Relaxed surfaces of Ta2Ge (I4/mmm)

Miller indices refer to the conventional cell with roughly a = 3.4 Å, c = 8.8 Å. A slab's termination, or an adsorbate's site, needn't be the most stable one. Unless it was free, the lattice is the bulk crystal's, which may come from another functional.

A (110) slab (3 Ge and 6 Ta atoms), relaxed in r2SCAN:
9
Lattice="4.84 0 0 -2.42 4.3504 0 0 0 19.74" pbc="T T F"
Ge 0 0 7.172
Ta 2.42 1.422 7.573
Ta 0 2.929 7.573
Ge 2.42 0 9.87
Ta 0 1.421 9.87
Ta 2.42 2.929 9.87
Ta 2.42 1.422 12.167
Ta 0 2.929 12.167
Ge 0 0 12.569

A (110) slab with O added as an adsorbate (6 Ge, 1 O and 12 Ta atoms), relaxed in r2SCAN with the first 12 atoms held:
19
Lattice="2.42 4.3504 0 -7.26 4.3504 0 0 0 19.74" pbc="T T F"
Ge 0 0 5.922
Ge -2.42 4.35 5.922
Ta -4.84 2.929 6.323
Ta 0 2.929 6.323
Ta -4.84 5.772 6.323
Ta 0 5.772 6.323
Ta 0 1.421 8.62
Ta -2.42 2.929 8.62
Ge -4.84 4.35 8.62
Ge 0 4.35 8.62
Ta -2.42 5.772 8.62
Ta -4.84 7.279 8.62
Ta 0.036 2.924 10.896
Ta -0.037 5.777 10.896
Ta -4.828 2.968 11.017
Ta -4.853 5.734 11.016
Ge -0.085 0.222 11.197
Ge -2.336 4.126 11.198
O -3.63 6.524 12.264
